Relaxed structures: R-3m NaYS2(0001) on Cmcm Ta3N5(001)

6 cells of NaYS2(0001) on 4 of Ta3N5(001), with [11-20] along [100]; the film is strained by −0.4% and −2.1% in the plane and +1.0% along its normal. The learned potential PET-MAD placed the film on the substrate, for up to three pairs of terminations. DFT then relaxed up to 6 Å on each side of the interface, with the rest of the substrate held and the rest of the film rigid, and the same atoms of each slab alone.

The interface (100 N, 18 Na, 36 S, 60 Ta and 18 Y atoms), relaxed in r2SCAN+rVV10:
232
Lattice="3.874 0 0 0 20.4808 0 0 0 60.48" pbc="T T F"
N 1.934 2.02 7.871
N 3.871 7.14 7.871
N 1.934 12.26 7.871
N 3.871 17.38 7.871
Ta 3.871 1.461 8.137
Ta 1.934 6.581 8.137
Ta 3.871 11.702 8.137
Ta 1.934 16.822 8.137
N 1.935 4.817 8.594
N 3.872 9.937 8.594
N 1.935 15.057 8.594
N 3.872 20.177 8.594
Ta 1.936 3.241 9.697
Ta 3.873 8.361 9.697
Ta 1.936 13.481 9.697
Ta 3.873 18.601 9.697
N 3.873 2.507 9.806
N 1.936 7.627 9.806
N 3.873 12.748 9.806
N 1.936 17.868 9.806
N 1.939 4.658 11.205
N 0.002 9.778 11.205
N 1.939 14.898 11.205
N 0.002 20.018 11.205
N 1.937 1.987 11.608
N 3.873 7.107 11.608
N 1.937 12.227 11.608
N 3.873 17.347 11.608
Ta 0.002 1.381 11.806
Ta 1.94 6.501 11.806
Ta 0.002 11.621 11.806
Ta 1.94 16.741 11.806
Ta 1.937 3.752 13.018
Ta 0 8.872 13.018
Ta 1.937 13.992 13.018
Ta 0 19.112 13.018
N 0 3.158 13.159
N 1.937 8.278 13.159
N 0 13.398 13.159
N 1.937 18.518 13.159
N 0 0.482 13.626
N 1.937 5.602 13.626
N 0 10.722 13.626
N 1.937 15.842 13.626
Ta 0 2.016 14.97
N 1.937 2.694 14.97
Ta 1.937 7.136 14.97
N 0 7.814 14.97
Ta 0 12.257 14.97
N 1.937 12.934 14.97
Ta 1.937 17.377 14.97
N 0 18.054 14.97
N 0 0.482 16.314
N 1.937 5.602 16.314
N 0 10.722 16.314
N 1.937 15.842 16.314
N 0 3.158 16.781
N 1.937 8.278 16.781
N 0 13.398 16.781
N 1.937 18.518 16.781
Ta 1.937 3.752 16.921
Ta 0 8.872 16.921
Ta 1.937 13.992 16.921
Ta 0 19.112 16.921
Ta 0 1.369 18.154
Ta 1.937 6.489 18.154
Ta 0 11.609 18.154
Ta 1.937 16.729 18.154
N 1.937 1.963 18.294
N 0 7.083 18.294
N 1.937 12.203 18.294
N 0 17.323 18.294
N 1.937 4.639 18.762
N 0 9.759 18.762
N 1.937 14.879 18.762
N 0 19.999 18.762
N 0 2.426 20.106
Ta 1.937 3.104 20.106
N 1.937 7.547 20.106
Ta 0 8.224 20.106
N 0 12.667 20.106
Ta 1.937 13.344 20.106
N 1.937 17.787 20.106
Ta 0 18.464 20.106
N 1.937 4.639 21.45
N 0 9.759 21.45
N 1.937 14.879 21.45
N 0 19.999 21.45
N 1.937 1.963 21.917
N 0 7.083 21.917
N 1.937 12.203 21.917
N 0 17.323 21.917
Ta 0 1.369 22.057
Ta 1.937 6.489 22.057
Ta 0 11.609 22.057
Ta 1.937 16.729 22.057
Ta 1.937 3.752 23.291
Ta 0 8.872 23.291
Ta 1.937 13.992 23.291
Ta 0 19.112 23.291
N 0 3.158 23.431
N 1.937 8.278 23.431
N 0 13.398 23.431
N 1.937 18.518 23.431
N 0 0.482 23.898
N 1.937 5.602 23.898
N 0 10.722 23.898
N 1.937 15.842 23.898
Ta 0 2.016 25.242
N 1.937 2.694 25.242
Ta 1.937 7.136 25.242
N 0 7.814 25.242
Ta 0 12.257 25.242
N 1.937 12.934 25.242
Ta 1.937 17.377 25.242
N 0 18.054 25.242
N 0 0.482 26.586
N 1.937 5.602 26.586
N 0 10.722 26.586
N 1.937 15.842 26.586
N 0 3.158 27.053
N 1.937 8.278 27.053
N 0 13.398 27.053
N 1.937 18.518 27.053
Ta 1.937 3.752 27.193
Ta 0 8.872 27.193
Ta 1.937 13.992 27.193
Ta 0 19.112 27.193
Ta 3.845 1.384 28.413
Ta 1.956 6.475 28.402
Ta 0.028 11.623 28.405
Ta 1.92 16.748 28.393
N 1.908 1.978 28.598
N 0.025 7.09 28.591
N 1.97 12.218 28.623
N 3.851 17.322 28.562
N 1.918 4.64 29.018
N 0.02 9.772 29.013
N 1.954 14.893 29.018
N 3.825 20.008 28.998
N 3.819 2.413 30.419
N 1.998 7.574 30.392
Ta 0.067 8.271 30.425
N 0.075 12.761 30.436
N 1.875 17.83 30.358
Ta 3.816 18.528 30.418
Ta 1.887 3.132 30.476
Ta 2.007 13.484 30.476
N 0.002 20.048 31.632
N 1.968 4.745 31.677
N 0.126 9.867 31.652
N 1.945 15.055 31.71
Ta 1.994 6.516 32.128
Ta 0.123 11.63 32.132
Ta 1.88 16.873 32.132
N 3.781 17.333 32.148
Ta 3.829 1.275 32.172
N 1.859 1.946 32.207
N 0.077 7.111 32.175
N 2.055 12.213 32.264
Na 0.08 14.599 32.982
Na 2.138 9.44 33.139
Na 2.693 3.684 33.542
S 1.236 17.463 34.749
S 3.096 0.716 34.757
S 2.411 7.26 34.823
S 0.479 10.858 34.8
S 2.696 14.237 35.145
S 0.764 4.103 35.195
Y 3.075 18.793 36.154
Y 0.54 8.531 36.323
Y 1.03 1.731 36.434
Y 2.535 11.991 36.453
Y 0.826 15.399 36.568
Y 2.683 5.167 36.666
S 1.101 19.881 37.768
S 2.505 9.648 37.856
S 0.661 13.065 38.041
S 2.809 16.657 37.993
S 2.884 2.836 38.052
S 0.728 6.407 38.077
Na 2.734 0.636 39.781
Na 0.797 4.049 39.781
Na 2.734 7.463 39.781
Na 0.797 10.876 39.781
Na 2.734 14.29 39.781
Na 0.797 17.703 39.781
S 0.797 1.769 41.555
S 2.734 5.182 41.555
S 0.797 8.595 41.555
S 2.734 12.009 41.555
S 0.797 15.422 41.555
S 2.734 18.836 41.555
Y 2.735 2.911 43.092
Y 0.798 6.325 43.092
Y 2.735 9.738 43.092
Y 0.798 13.152 43.092
Y 2.735 16.565 43.092
Y 0.798 19.979 43.092
S 2.735 0.642 44.628
S 0.797 4.056 44.628
S 2.735 7.469 44.628
S 0.797 10.883 44.628
S 2.735 14.296 44.628
S 0.797 17.709 44.628
Na 0.797 1.774 46.402
Na 2.734 5.187 46.402
Na 0.797 8.601 46.402
Na 2.734 12.014 46.402
Na 0.797 15.428 46.402
Na 2.734 18.841 46.402
S 2.733 2.889 48.187
S 0.796 6.351 48.184
S 2.733 9.716 48.187
S 0.796 13.178 48.184
S 2.733 16.543 48.187
S 0.796 20.005 48.184
Y 2.732 0.628 49.747
Y 0.795 4.083 49.69
Y 2.732 7.455 49.747
Y 0.795 10.91 49.69
Y 2.732 14.281 49.747
Y 0.795 17.737 49.69
S 2.735 5.202 51.227
S 2.735 12.029 51.227
S 2.735 18.856 51.227
S 0.797 1.8 51.283
S 0.797 8.627 51.283
S 0.797 15.454 51.283
Na 2.734 2.975 52.644
Na 2.734 9.802 52.644
Na 2.734 16.629 52.644

The strained slab of R-3m NaYS2(0001) alone (18 Na, 36 S and 18 Y atoms), relaxed in r2SCAN+rVV10:
72
Lattice="3.874 0 0 0 20.4808 0 0 0 33.6" pbc="T T F"
Na 2.742 2.847 7.25
Na 2.742 9.672 7.249
Na 2.742 16.501 7.249
S 0.803 4.02 8.611
S 0.804 10.847 8.611
S 0.803 17.674 8.611
S 2.741 0.624 8.669
S 2.741 7.45 8.669
S 2.742 14.278 8.669
Y 2.741 5.197 10.143
Y 2.743 12.024 10.141
Y 2.741 18.851 10.143
Y 0.804 1.74 10.207
Y 0.804 8.567 10.208
Y 0.805 15.394 10.207
S 2.74 2.933 11.706
S 0.803 6.298 11.709
S 2.74 9.761 11.706
S 0.804 13.126 11.707
S 2.74 16.587 11.705
S 0.803 19.952 11.709
Na 2.739 0.635 13.487
Na 0.802 4.049 13.487
Na 2.739 7.462 13.487
Na 0.802 10.876 13.487
Na 2.739 14.289 13.487
Na 0.802 17.703 13.487
S 0.802 1.768 15.262
S 2.739 5.182 15.262
S 0.802 8.595 15.262
S 2.739 12.008 15.262
S 0.802 15.422 15.262
S 2.739 18.835 15.262
Y 2.74 2.911 16.799
Y 0.803 6.324 16.799
Y 2.74 9.738 16.799
Y 0.803 13.151 16.799
Y 2.74 16.565 16.799
Y 0.803 19.978 16.799
S 2.74 0.642 18.335
S 0.803 4.055 18.335
S 2.74 7.469 18.335
S 0.803 10.882 18.335
S 2.74 14.296 18.335
S 0.803 17.709 18.335
Na 0.802 1.773 20.109
Na 2.739 5.187 20.109
Na 0.802 8.6 20.109
Na 2.739 12.014 20.109
Na 0.802 15.427 20.109
Na 2.739 18.84 20.109
S 2.738 2.888 21.894
S 0.801 6.351 21.891
S 2.738 9.715 21.894
S 0.801 13.178 21.891
S 2.738 16.542 21.894
S 0.801 20.005 21.891
Y 0.8 4.082 23.397
Y 0.8 10.909 23.397
Y 0.8 17.736 23.397
Y 2.737 0.627 23.453
Y 2.737 7.454 23.453
Y 2.737 14.281 23.453
S 2.74 5.202 24.934
S 2.74 12.029 24.934
S 2.74 18.856 24.934
S 0.802 1.8 24.99
S 0.802 8.626 24.99
S 0.802 15.453 24.99
Na 2.739 2.975 26.351
Na 2.739 9.802 26.351
Na 2.739 16.629 26.351
